Relaxed crystal structures

Ca(OH)2 (C2/c), relaxed in HSE06:
{"group": "C2/c", "cell": {"a": 9.618, "b": 7.091, "c": 6.209, "beta": 111.41}, "sites": [["Ca", "8f", 0.1841, 0.1296, 0.2175], ["O", "8f", 0.1003, 0.1697, 0.526], ["O", "8f", 0.1588, 0.4089, 1.0004], ["H", "8f", 0.0416, 0.249, 0.586], ["H", "8f", 0.0836, 0.4986, 0.4284]]}

CaCO3 (P212121), relaxed in HSE06:
{"group": "P2_12_12_1", "cell": {"a": 4.437, "b": 6.639, "c": 8.44}, "sites": [["Ca", "4a", 0.2197, 0.0074, -0.01], ["C", "4a", 0.2747, 0.3657, 0.2514], ["O", "4a", 0.5215, 0.4606, 0.2693], ["O", "4a", 0.1782, 0.335, 0.1091], ["O", "4a", 0.1277, 0.3018, 0.3714]]}

Na2Ca2(CO3)3 (Amm2), relaxed in HSE06:
{"group": "Amm2", "cell": {"a": 4.953, "b": 11.034, "c": 7.152}, "sites": [["Ca", "4e", 0.5, 0.2164, 0], ["Na", "2a", 0, 0, 0.9265], ["Na", "2b", 0.5, 0, 0.6139], ["C", "4d", 0, 0.2959, 0.1724], ["C", "2b", 0.5, 0, 0.2294], ["O", "4d", 0, 0.1988, 0.0768], ["O", "8f", 0.2252, 0.3453, 0.218], ["O", "2b", 0.5, 0, 0.0473], ["O", "4e", 0.5, 0.1011, 0.3148]]}

CaCO2(SO4) (C2), relaxed in HSE06:
{"group": "C2", "cell": {"a": 7.002, "b": 6.038, "c": 7.159, "beta": 112.46}, "sites": [["Ca", "2a", 0, 0, 0], ["S", "2a", 0, 0.5155, 0], ["C", "2b", 0, 0.0933, 0.5], ["O", "4c", 0.1692, 0.3661, 0.0013], ["O", "4c", 0.0707, 0.657, 0.1802], ["O", "4c", 0.0717, 0.0938, 0.3793]]}

CaBe(CO3)2 (I-42d), relaxed in HSE06:
{"group": "I-42d", "cell": {"a": 8.069, "c": 6.301}, "sites": [["Be", "4a", 0, 0, 0], ["Ca", "4b", 0, 0, 0.5], ["C", "8d", 0.1831, 0.25, 0.125], ["O", "8d", 0.3374, 0.25, 0.125], ["O", "16e", 0.1011, 0.116, 0.165]]}

CaCO3 (P321), relaxed in HSE06:
{"group": "P321", "cell": {"a": 4.982, "c": 8.696}, "sites": [["Ca", "1b", 0, 0, 0.5], ["Ca", "2d", "1/3", "2/3", 0.1654], ["C", "1a", 0, 0, 0], ["C", "2d", "1/3", "2/3", 0.67], ["O", "3e", 0.2569, 0, 0], ["O", "6g", 0.4079, 0.3298, 0.3301]]}

CaBe(CO3)2 (C2), relaxed in HSE06:
{"group": "C2", "cell": {"a": 7.536, "b": 4.696, "c": 6.174, "beta": 92.4}, "sites": [["Be", "2a", 0, 0, 0], ["Ca", "2b", 0, 0.1282, 0.5], ["C", "4c", 0.291, 0.1588, 0.2226], ["O", "4c", 0.1495, 0.2121, 0.1077], ["O", "4c", 0.4297, 0.3142, 0.1995], ["O", "4c", 0.2913, 0.9746, 0.3717]]}

CaMg(CO3)2 (R32), relaxed in HSE06:
{"group": "R32", "cell": {"a": 4.772, "c": 16.717}, "sites": [["Ca", "3a", 0, 0, 0], ["Mg", "3b", 0, 0, 0.5], ["C", "6c", 0, 0, 0.2445], ["O", "18f", 0.2438, 0.9571, 0.2456]]}

CaBe(CO3)2 (C2), relaxed in HSE06:
{"group": "C2", "cell": {"a": 6.439, "b": 6.142, "c": 7.006, "beta": 94.97}, "sites": [["Be", "2a", 0, 0, 0], ["Ca", "2b", 0, 0.1254, 0.5], ["C", "4c", 0.7235, 0.7919, 0.2022], ["O", "4c", 0.8146, 0.8441, 0.0583], ["O", "4c", 0.5809, 0.6418, 0.1857], ["O", "4c", 0.7579, -0.1267, 0.3701]]}

CaBe(CO3)2 (C2221), relaxed in HSE06:
{"group": "C222_1", "cell": {"a": 6.48, "b": 6.107, "c": 13.85}, "sites": [["Be", "4b", 0, 0.8628, 0.25], ["Ca", "4a", 0.0573, 0, 0], ["C", "8c", 0.203, 0.1576, 0.3513], ["O", "8c", 0.8107, 0.7054, 0.2793], ["O", "8c", 0.0624, 1.007, 0.3433], ["O", "8c", 0.218, 0.2441, 0.4351]]}

CaBe(CO3)2 (Ibam), relaxed in HSE06:
{"group": "Ibam", "cell": {"a": 6.481, "b": 8.223, "c": 7.872}, "sites": [["Ca", "4a", 0, 0, 0.25], ["Be", "4b", 0.5, 0, 0.25], ["C", "8j", 0.1273, 0.3154, 0], ["O", "8j", 0.072, 0.1698, 0], ["O", "16k", 0.1594, 0.3921, 0.1405]]}
